Relaxed point defects in AgGa5Se8 (Amm2)

Each is one defect in a periodic cell, named by the atoms that it adds and removes. Nearby atoms may have rearranged, and its site needn't be the most stable one. Unless it was free, the lattice is the bulk crystal's, which may come from another functional.

Ag in place of one Se atom (Ag5Ga20Se31, charge +1), relaxed in r2SCAN+rVV10:
56
Lattice="7.7528 -7.7211 0 7.7528 7.7211 0 0 0 11.3471" pbc="T T T"
Ag 7.746 -7.177 0.715
Ag 7.759 -4.525 0.778
Se 3.946 1.731 1.216
Se 11.549 1.731 1.215
Se 3.844 -1.835 1.311
Se 11.648 -1.836 1.315
Se 7.745 5.706 1.385
Se 7.742 -1.998 1.505
Se 7.748 2.102 1.523
Ga 6.002 -5.846 2.435
Ga 9.494 -5.849 2.438
Ga 5.746 -2.081 2.881
Ga 9.74 -2.082 2.878
Ga 5.794 1.996 2.893
Ga 9.702 1.993 2.893
Ga 5.851 5.666 2.859
Ga 9.643 5.668 2.854
Se 5.596 -4.122 4.086
Se 9.894 -4.121 4.086
Se 1.814 0.005 4.193
Se 13.676 0.003 4.194
Se 5.83 -0.057 4.326
Se 9.661 -0.059 4.325
Se 5.522 3.856 4.36
Se 9.968 3.858 4.356
Ag 7.744 -3.872 5.491
Ga 3.784 0.026 5.664
Ga 11.706 0.02 5.665
Ag 7.746 3.89 5.667
Se 3.787 -2.038 7.014
Se 11.7 -2.043 7.017
Se 3.811 2.067 7.025
Se 11.677 2.065 7.023
Se 7.744 -5.956 7.118
Se 7.746 -1.83 7.084
Se 7.744 1.693 7.089
Se 7.744 5.985 7.163
Ga 5.814 -1.793 8.474
Ga 9.672 -1.799 8.479
Ga 5.821 1.848 8.5
Ga 9.669 1.838 8.497
Ga 1.865 -1.784 8.614
Ga 13.621 -1.773 8.614
Ga 1.871 1.8 8.566
Ga 13.617 1.811 8.566
Se 9.646 -3.858 9.982
Se 5.844 -3.847 9.979
Se 5.496 0.004 9.985
Se 9.997 -0.001 9.987
Se 5.922 3.863 9.96
Se 9.569 3.853 9.959
Se 2.003 0.05 10.173
Se 13.488 0.06 10.172
Ag 7.746 0.131 11.184
Ga 3.936 3.834 11.345
Ga 11.557 3.833 11.343

Ag in place of one Se atom (Ag5Ga20Se31, charge -1), relaxed in r2SCAN+rVV10:
56
Lattice="7.7528 -7.7211 0 7.7528 7.7211 0 0 0 11.3471" pbc="T T T"
Ag 7.78 0.026 0.019
Se 3.85 -1.861 1.28
Se 11.632 -1.784 1.327
Se 3.867 1.835 1.278
Se 11.65 1.759 1.31
Se 7.771 5.759 1.33
Se 7.757 -5.768 1.387
Se 7.726 -2.162 1.432
Se 7.738 2.153 1.463
Ga 5.863 -5.68 2.832
Ga 9.643 -5.697 2.81
Ga 9.663 -2.029 2.832
Ga 9.687 2.042 2.825
Ga 9.63 5.725 2.81
Ga 5.877 5.758 2.802
Ga 5.84 -1.984 2.874
Ga 5.822 2.074 2.87
Se 9.96 -3.874 4.3
Se 5.575 -3.848 4.327
Se 1.866 0.009 4.27
Se 5.849 0.043 4.305
Se 9.623 0.007 4.269
Se 13.661 0.02 4.303
Se 5.607 3.945 4.322
Se 9.955 3.895 4.287
Ag 7.779 -3.908 5.67
Ga 3.84 -0.009 5.736
Ga 11.64 -0.023 5.658
Ag 7.804 3.91 5.681
Se 3.821 -2.099 6.947
Se 11.616 -2.082 6.963
Se 11.599 2.031 6.977
Se 7.744 -1.745 7.093
Se 7.703 1.719 7.085
Se 3.699 1.985 7.122
Se 7.8 -5.97 7.232
Se 7.789 5.952 7.213
Ga 5.763 -1.902 8.39
Ga 5.744 1.897 8.435
Ga 9.659 -1.813 8.511
Ga 13.58 -1.821 8.483
Ga 9.627 1.807 8.515
Ga 13.562 1.808 8.487
Ga 1.884 -1.694 8.884
Ga 1.711 1.663 9.075
Se 5.843 -3.869 9.92
Se 5.61 -0.019 9.907
Se 5.849 3.87 9.944
Se 9.568 -3.704 10.015
Se 9.969 0 9.991
Se 9.554 3.699 10.004
Se 13.423 -0.003 10.052
Ag 3.074 -0.046 10.452
Ag 0.43 0.064 10.776
Ga 11.58 -3.807 11.309
Ga 11.575 3.773 11.285

Ag in place of one Se atom (Ag5Ga20Se31, charge -3), relaxed in r2SCAN+rVV10:
56
Lattice="7.7528 -7.7211 0 7.7528 7.7211 0 0 0 11.3471" pbc="T T T"
Ga 3.942 -3.841 0.019
Ga 3.912 3.824 0.005
Ag 7.753 -7.666 0.121
Se 7.667 -5.425 1.34
Se 3.842 -1.829 1.321
Se 11.615 -1.797 1.255
Se 3.814 1.801 1.29
Se 11.573 1.787 1.287
Se 7.741 5.493 1.316
Se 7.745 -2.056 1.43
Se 7.715 2.083 1.522
Ga 5.81 -5.648 2.745
Ga 5.861 5.631 2.7
Ga 5.789 -1.973 2.809
Ga 9.667 -1.995 2.836
Ga 5.723 1.966 2.836
Ga 9.658 2.1 2.905
Ga 9.425 -5.874 3.038
Ga 1.794 -1.696 3.024
Se 13.713 -0.029 4.176
Se 5.548 -3.85 4.286
Se 9.953 -3.793 4.254
Se 5.675 -0.016 4.282
Se 9.673 0.019 4.278
Se 5.541 3.877 4.274
Se 9.947 3.912 4.302
Ag 1.098 0.083 4.716
Ag 7.76 -3.797 5.567
Ga 3.405 -0.139 5.615
Ga 11.693 -0.047 5.625
Ag 7.741 3.814 5.575
Se 11.699 -2.119 6.933
Se 11.709 2.008 6.933
Se 7.903 -6.008 6.987
Se 4.024 2.001 7.019
Se 3.991 -2.202 7.091
Se 7.785 -1.764 7.149
Se 7.813 1.72 7.128
Se 7.827 5.894 7.135
Ga 5.962 -5.867 8.439
Ga 2.078 1.822 8.44
Ga 2.043 -1.886 8.525
Ga 9.741 -1.85 8.479
Ga 13.63 -1.849 8.519
Ga 9.755 1.836 8.482
Ga 5.871 -1.841 8.579
Ga 5.889 1.849 8.555
Se 9.679 -3.874 9.908
Se 13.393 0.03 9.934
Se 5.951 -3.899 9.952
Se 2.159 0.003 9.98
Se 5.595 0.009 10.048
Se 10.027 -0.01 9.961
Se 9.664 3.816 9.977
Se 5.966 3.884 10.005
Ag 7.842 0.07 11.283

Ag in place of one Se atom (Ag5Ga20Se31, charge -2, atomic moments summing to 0.7 μB), relaxed in r2SCAN+rVV10:
56
Lattice="7.7528 -7.7211 0 7.7528 7.7211 0 0 0 11.3471" pbc="T T T"
Ga 3.926 -3.842 0.003
Ga 3.888 3.824 0.011
Ag 0.003 0.003 0.076
Se 3.829 -1.827 1.308
Se 11.585 -1.808 1.276
Se 3.836 1.77 1.303
Se 11.608 1.781 1.271
Se 7.689 5.438 1.265
Se 7.742 -5.535 1.406
Se 7.716 -2.098 1.458
Se 7.739 2.042 1.516
Ga 5.85 5.64 2.7
Ga 5.816 -5.647 2.763
Ga 5.753 -1.969 2.824
Ga 5.765 1.975 2.85
Ga 9.648 -2.035 2.851
Ga 9.684 2.073 2.889
Ga 9.474 5.976 2.94
Ga 9.553 -5.879 3.013
Se 13.715 -0.013 4.179
Se 5.555 -3.851 4.297
Se 9.975 -3.852 4.291
Se 5.674 0.002 4.31
Se 9.682 -0.009 4.286
Se 5.555 3.885 4.279
Se 9.954 3.915 4.27
Ag 1.126 0.022 4.716
Ag 7.768 -3.82 5.579
Ga 11.698 -0.029 5.646
Ga 3.458 0.064 5.64
Ag 7.764 3.787 5.567
Se 11.693 -2.102 6.939
Se 11.699 2.044 6.932
Se 7.879 -6.013 7.024
Se 3.954 -2.083 7.014
Se 7.796 -1.768 7.135
Se 7.804 1.708 7.124
Se 4.015 2.093 7.068
Se 7.827 5.892 7.104
Ga 5.932 -5.867 8.447
Ga 2.032 -1.859 8.507
Ga 5.862 -1.825 8.536
Ga 9.734 -1.839 8.498
Ga 13.627 -1.833 8.505
Ga 2.048 1.845 8.474
Ga 9.747 1.838 8.478
Ga 5.905 1.865 8.575
Se 5.941 -3.884 9.939
Se 9.649 -3.861 9.937
Se 13.379 0.031 9.94
Se 9.661 3.836 9.946
Se 2.175 0.007 9.983
Se 5.596 0.004 10.034
Se 10.022 0.005 9.972
Se 5.948 3.9 10.01
Ag 7.834 0.017 11.284

Ag in place of one Ga atom (Ag5Ga19Se32, charge -2), relaxed in r2SCAN+rVV10:
56
Lattice="7.7528 -7.7211 0 7.7528 7.7211 0 0 0 11.3471" pbc="T T T"
Se 3.876 -1.846 1.288
Se 11.63 -1.808 1.323
Se 3.878 1.792 1.274
Se 11.629 1.761 1.31
Se 7.713 -5.577 1.413
Se 7.793 -2.169 1.369
Se 7.794 2.145 1.412
Se 7.713 5.554 1.369
Ga 9.636 -5.766 2.818
Ga 5.833 -5.673 2.849
Ga 5.882 -1.956 2.805
Ga 9.657 -2.032 2.834
Ga 5.871 1.954 2.819
Ga 9.673 2.044 2.85
Ga 5.85 5.691 2.835
Ga 9.623 5.763 2.806
Se 1.763 -0.005 4.184
Se 5.99 -0.005 4.185
Se 9.941 -3.888 4.281
Se 5.566 -3.812 4.295
Se 9.612 0.001 4.286
Se 13.647 0.005 4.285
Se 5.566 3.834 4.281
Se 9.941 3.907 4.293
Ag 7.758 -3.839 5.636
Ag 7.75 3.884 5.636
Ga 11.63 -0.025 5.664
Ag 3.875 0.016 5.754
Se 11.628 -2.093 6.956
Se 11.632 2.037 6.97
Se 7.782 -5.988 7.12
Se 3.88 -2.245 7.065
Se 7.726 1.734 7.122
Se 3.877 2.231 7.093
Se 7.728 -1.764 7.165
Se 7.781 5.957 7.168
Ga 2.005 -1.857 8.525
Ga 5.754 -1.856 8.526
Ga 9.669 -1.854 8.52
Ga 13.589 -1.852 8.52
Ga 9.657 1.845 8.505
Ga 13.605 1.845 8.506
Ga 1.986 1.862 8.521
Ga 5.768 1.863 8.521
Se 5.91 -3.89 9.997
Se 9.593 -3.836 10.009
Se 2.183 0.008 10.008
Se 5.574 0.009 10.008
Se 9.96 0.005 9.974
Se 13.299 0.005 9.974
Se 9.595 3.831 9.997
Se 5.918 3.887 10.008
Ag 7.734 -7.7 11.321
Ag 7.774 0.02 11.325
Ga 11.629 3.82 11.338
Ga 3.879 3.857 11.342

Ga in place of one Se atom (Ag4Ga21Se31, charge +1), relaxed in r2SCAN+rVV10:
56
Lattice="7.7528 -7.7211 0 7.7528 7.7211 0 0 0 11.3471" pbc="T T T"
Ga 11.605 -3.825 0.021
Ag 7.743 0.063 0.028
Se 3.784 -1.826 1.196
Se 11.601 -1.77 1.318
Se 11.633 1.743 1.316
Se 3.869 1.825 1.332
Se 7.761 5.828 1.264
Se 7.78 -5.631 1.446
Se 7.725 -2.124 1.419
Se 7.729 2.191 1.458
Ga 5.842 -5.684 2.828
Ga 9.667 2.033 2.841
Ga 9.59 5.736 2.778
Ga 5.858 5.794 2.765
Ga 9.658 -5.679 2.888
Ga 9.654 -2.026 2.855
Ga 5.855 -1.934 2.855
Ga 5.826 2.099 2.879
Se 5.529 -3.816 4.274
Se 1.827 -0.01 4.281
Se 9.601 0.004 4.292
Se 13.662 0.031 4.296
Se 5.833 0.064 4.313
Se 9.905 3.919 4.269
Se 5.618 3.988 4.303
Se 9.955 -3.844 4.365
Ag 7.712 -3.858 5.635
Ga 3.806 -0.051 5.71
Ga 11.635 -0.051 5.651
Ag 7.774 3.955 5.742
Se 3.947 -2.211 6.859
Se 11.72 -2.093 7.012
Se 11.564 1.996 6.986
Se 7.786 -1.745 7.139
Se 7.622 1.714 7.088
Se 7.745 -5.931 7.227
Se 3.614 1.906 7.188
Se 7.924 6.01 7.288
Ga 5.812 -1.922 8.435
Ga 9.726 -1.863 8.516
Ga 9.58 1.726 8.479
Ga 13.511 1.821 8.512
Ga 5.694 1.92 8.47
Ga 2.136 -2.069 8.637
Ga 13.672 -1.798 8.574
Ga 9.411 -5.986 8.989
Se 5.838 -3.875 9.953
Se 5.452 -0.021 9.959
Se 9.942 -0.032 10.007
Se 9.54 3.637 9.991
Se 5.863 3.859 9.981
Se 9.577 -3.754 10.06
Se 13.51 0.041 10.113
Ga 2.947 -0.376 10.224
Ag 0.542 0.257 10.92
Ga 11.567 3.748 11.301

Ga in place of one Se atom (Ag4Ga21Se31, charge +3), loosely relaxed in r2SCAN+rVV10:
56
Lattice="7.7528 -7.7211 0 7.7528 7.7211 0 0 0 11.3471" pbc="T T T"
Ag 7.892 0.05 0.079
Se 7.829 -5.807 1.223
Se 11.597 1.719 1.229
Se 3.844 -1.888 1.335
Se 11.596 -1.783 1.307
Se 7.77 5.766 1.281
Se 7.756 -2.181 1.395
Se 3.856 1.863 1.358
Se 7.76 2.182 1.488
Ga 5.878 -5.817 2.644
Ga 9.556 -5.703 2.845
Ga 9.662 -2.022 2.845
Ga 5.846 5.721 2.757
Ga 9.542 5.712 2.85
Ga 5.939 -2.028 2.895
Ga 9.721 2.031 2.852
Ga 5.94 2.004 2.974
Se 5.563 -3.996 4.168
Se 13.654 -0.009 4.225
Se 9.873 -3.882 4.327
Se 1.794 0.005 4.287
Se 9.599 0.007 4.285
Se 5.535 3.919 4.319
Se 9.971 3.907 4.319
Se 5.832 -0.038 4.371
Ga 11.635 0 5.63
Ag 7.758 3.876 5.617
Ag 7.635 -3.819 5.67
Ga 3.764 -0.012 5.718
Se 11.606 -2.066 6.97
Se 11.614 2.055 6.984
Se 7.712 -5.982 7.122
Se 3.673 -2.021 7.136
Se 7.673 1.726 7.119
Se 3.718 2.012 7.123
Se 7.659 -1.729 7.155
Se 7.689 5.945 7.166
Ga 5.717 -1.937 8.501
Ga 9.638 -1.824 8.499
Ga 13.506 -1.81 8.535
Ga 9.632 1.845 8.489
Ga 13.529 1.813 8.519
Ga 5.755 1.953 8.5
Ga 9.504 -5.896 8.683
Ga 9.47 5.944 8.724
Se 5.85 -3.884 9.975
Se 9.519 -3.816 10.015
Se 5.597 0.007 10.017
Se 10.031 0.013 9.968
Se 9.516 3.824 10.021
Se 5.843 3.891 9.997
Se 13.67 0.013 10.117
Ag 0.835 0.007 10.619
Ga 3.346 -0.007 11.028
Ga 11.564 -3.795 11.312
Ga 11.571 3.767 11.286

Ga in place of one Se atom (Ag4Ga21Se31, charge -1), relaxed in r2SCAN+rVV10:
56
Lattice="7.7528 -7.7211 0 7.7528 7.7211 0 0 0 11.3471" pbc="T T T"
Ag 7.752 -7.702 0.117
Se 3.83 -1.882 1.289
Se 11.596 -1.782 1.291
Se 11.598 1.746 1.282
Se 3.82 1.845 1.287
Se 7.674 5.453 1.314
Se 7.671 -5.475 1.376
Se 7.709 -2.076 1.438
Se 7.709 2.055 1.49
Ga 5.803 -5.664 2.798
Ga 5.768 -2.003 2.836
Ga 9.629 -1.977 2.832
Ga 5.75 2.009 2.848
Ga 9.648 2.003 2.849
Ga 5.82 5.671 2.77
Ga 9.52 -5.653 2.903
Ga 9.531 5.66 2.851
Ga 2.01 -0.005 4.081
Se 13.719 -0.004 4.219
Se 5.531 -3.853 4.319
Se 9.939 -3.765 4.299
Se 5.712 0 4.289
Se 9.634 0.006 4.3
Se 9.933 3.806 4.299
Se 5.536 3.883 4.31
Ag 7.742 -3.839 5.61
Ga 11.692 -0.019 5.62
Ag 7.737 3.849 5.617
Ga 3.642 -0.026 5.825
Se 11.682 -2.083 6.935
Se 11.679 2.034 6.949
Se 7.833 -5.993 7.078
Se 3.93 -2.121 7.074
Se 7.757 1.711 7.114
Se 3.937 2.071 7.077
Se 7.835 5.943 7.126
Se 7.762 -1.767 7.155
Ga 9.722 -1.834 8.493
Ga 13.63 -1.825 8.491
Ga 9.703 1.833 8.477
Ga 13.648 1.842 8.472
Ga 1.968 1.85 8.547
Ga 1.981 -1.844 8.576
Ga 5.859 -1.828 8.583
Ga 5.87 1.841 8.574
Se 5.924 -3.892 9.958
Se 9.632 -3.831 9.962
Se 2.172 0.016 10.046
Se 10.01 0.008 9.967
Se 13.378 0.017 9.961
Se 9.622 3.82 9.965
Se 5.936 3.896 9.97
Se 5.558 0.01 10.058
Ag 7.818 0.029 11.26
Ga 11.648 3.816 11.329
Ga 3.9 3.873 11.334

Ga in place of one Se atom (Ag4Ga21Se31, charge -3), loosely relaxed in r2SCAN+rVV10:
56
Lattice="7.7528 -7.7211 0 7.7528 7.7211 0 0 0 11.3471" pbc="T T T"
Ag 7.738 -7.697 0.033
Ga 3.821 -3.677 0.13
Se 11.541 -1.788 1.225
Se 3.802 1.832 1.287
Se 11.556 1.852 1.29
Se 7.714 -5.523 1.412
Se 7.657 -2.112 1.394
Se 7.688 5.545 1.427
Se 3.647 -1.702 1.543
Se 7.743 2.114 1.464
Ga 5.736 5.689 2.739
Ga 5.794 -5.654 2.772
Ga 5.733 -1.963 2.833
Ga 9.577 -1.941 2.78
Ga 5.771 1.996 2.803
Ga 9.653 2.076 2.885
Ga 9.577 -5.704 2.975
Ga 9.34 5.869 3.197
Se 13.578 -0.001 4.193
Se 5.524 -3.846 4.303
Se 9.893 -3.682 4.273
Se 5.967 0.012 4.277
Se 9.609 0.034 4.266
Se 5.48 3.864 4.258
Se 9.883 3.843 4.394
Ga 1.795 0.176 4.504
Ag 7.635 3.642 5.6
Ag 7.717 -4.003 5.652
Ga 3.869 -0.016 5.662
Ga 11.616 0.032 5.667
Se 8.23 -6.451 6.449
Se 11.655 -2.073 6.937
Se 11.723 2.035 6.979
Se 4.145 2.072 7.016
Se 3.963 -2.101 7.066
Se 7.689 -1.908 7.183
Se 7.827 1.616 7.211
Se 7.744 5.724 7.155
Ga 2.049 1.74 8.225
Ga 6.376 -5.732 8.375
Ga 1.957 -1.892 8.504
Ga 9.684 -1.878 8.468
Ga 9.83 1.832 8.498
Ga 13.588 -1.78 8.553
Ga 5.93 1.848 8.634
Ga 5.813 -1.864 8.682
Se 9.63 -3.968 9.796
Se 2.136 0.025 9.9
Se 13.372 0.1 9.91
Se 10.004 -0.055 9.964
Se 9.621 3.84 9.977
Se 5.919 3.911 10.013
Se 5.783 -3.794 10.13
Se 5.548 0.031 10.103
Ga 11.596 -3.892 11.281
Ag 7.829 0.038 11.292

Ga in place of one Se atom (Ag4Ga21Se31, charge +2, atomic moments summing to 0.6 μB), loosely relaxed in r2SCAN+rVV10:
56
Lattice="7.7528 -7.7211 0 7.7528 7.7211 0 0 0 11.3471" pbc="T T T"
Ag 7.843 0.025 0.057
Se 7.787 -5.812 1.286
Se 3.821 -1.846 1.279
Se 11.605 -1.765 1.32
Se 11.615 1.742 1.255
Se 3.857 1.871 1.342
Se 7.768 5.758 1.278
Se 7.736 -2.185 1.411
Se 7.751 2.161 1.472
Ga 5.863 -5.76 2.715
Ga 9.557 -5.695 2.842
Ga 9.657 -2.023 2.844
Ga 9.71 2.037 2.84
Ga 9.558 5.728 2.829
Ga 5.862 5.755 2.764
Ga 5.903 -1.996 2.891
Ga 5.921 2.03 2.954
Se 5.551 -3.928 4.223
Se 9.901 -3.878 4.322
Se 1.813 0.008 4.285
Se 9.598 0.01 4.278
Se 13.654 0.009 4.259
Se 5.556 3.938 4.306
Se 9.952 3.91 4.297
Se 5.839 -0.004 4.36
Ga 11.631 -0.015 5.636
Ag 7.763 3.851 5.638
Ag 7.683 -3.862 5.669
Ga 3.782 -0.028 5.727
Se 11.609 -2.079 6.968
Se 11.619 2.035 6.985
Se 3.706 -2.069 7.065
Se 7.676 -1.748 7.146
Se 7.684 1.696 7.115
Se 3.702 1.993 7.142
Se 7.768 -5.981 7.18
Se 7.728 5.922 7.174
Ga 5.709 -1.953 8.451
Ga 9.645 -1.825 8.503
Ga 13.536 -1.81 8.512
Ga 9.64 1.817 8.499
Ga 13.55 1.805 8.514
Ga 5.757 1.946 8.48
Ga 9.531 -5.922 8.819
Ga 9.519 5.933 8.784
Se 5.849 -3.883 9.959
Se 9.536 -3.766 10.037
Se 5.563 -0.009 9.979
Se 10.01 -0.005 9.982
Se 9.521 3.742 10.015
Se 5.849 3.888 9.981
Se 13.626 0.006 10.109
Ag 0.758 -0.004 10.614
Ga 3.263 0.065 10.889
Ga 11.58 -3.776 11.321
Ga 11.564 3.77 11.275

Ga in place of one Ag atom (Ag3Ga21Se32, charge +2), relaxed in r2SCAN+rVV10:
56
Lattice="7.7528 -7.7211 0 7.7528 7.7211 0 0 0 11.3471" pbc="T T T"
Ga 7.752 7.718 0.022
Se 7.75 -5.682 1.346
Se 3.903 -1.809 1.287
Se 11.598 -1.808 1.288
Se 3.899 1.755 1.278
Se 11.6 1.755 1.278
Se 7.752 5.648 1.32
Se 7.75 -2.152 1.401
Se 7.75 2.153 1.457
Ga 5.761 -5.715 2.813
Ga 9.736 -5.715 2.812
Ga 5.851 -2.023 2.837
Ga 9.649 -2.026 2.837
Ga 5.77 5.72 2.807
Ga 9.731 5.725 2.809
Ga 5.833 2.036 2.855
Ga 9.664 2.03 2.857
Se 5.585 -3.883 4.295
Se 9.918 -3.885 4.295
Se 1.837 0.006 4.255
Se 5.868 0.002 4.292
Se 9.634 -0.004 4.295
Se 13.661 0.002 4.251
Se 5.57 3.906 4.303
Se 9.931 3.905 4.299
Ag 7.752 -3.854 5.678
Ga 3.849 -0.013 5.669
Ga 11.653 -0.013 5.671
Ag 7.752 3.896 5.661
Se 3.849 -2.079 6.994
Se 11.654 -2.08 6.994
Se 3.846 2.039 7.01
Se 11.655 2.041 7.011
Se 7.751 -6.023 7.114
Se 7.752 -1.745 7.128
Se 7.751 1.72 7.08
Se 7.752 5.99 7.158
Ga 5.854 -5.816 8.522
Ga 9.647 -5.815 8.522
Ga 1.916 -1.885 8.533
Ga 13.588 -1.886 8.533
Ga 5.832 -1.813 8.52
Ga 9.674 -1.813 8.52
Ga 5.845 1.824 8.504
Ga 9.657 1.826 8.504
Se 5.893 -3.838 9.979
Se 9.611 -3.836 9.98
Se 5.506 0.014 10.002
Se 9.997 0.016 10.001
Se 5.892 3.844 9.968
Se 9.608 3.846 9.968
Se 2.078 0.019 10.101
Se 13.425 0.018 10.102
Ag 7.752 0.045 11.304
Ga 3.878 3.837 11.344
Ga 11.623 3.836 11.343
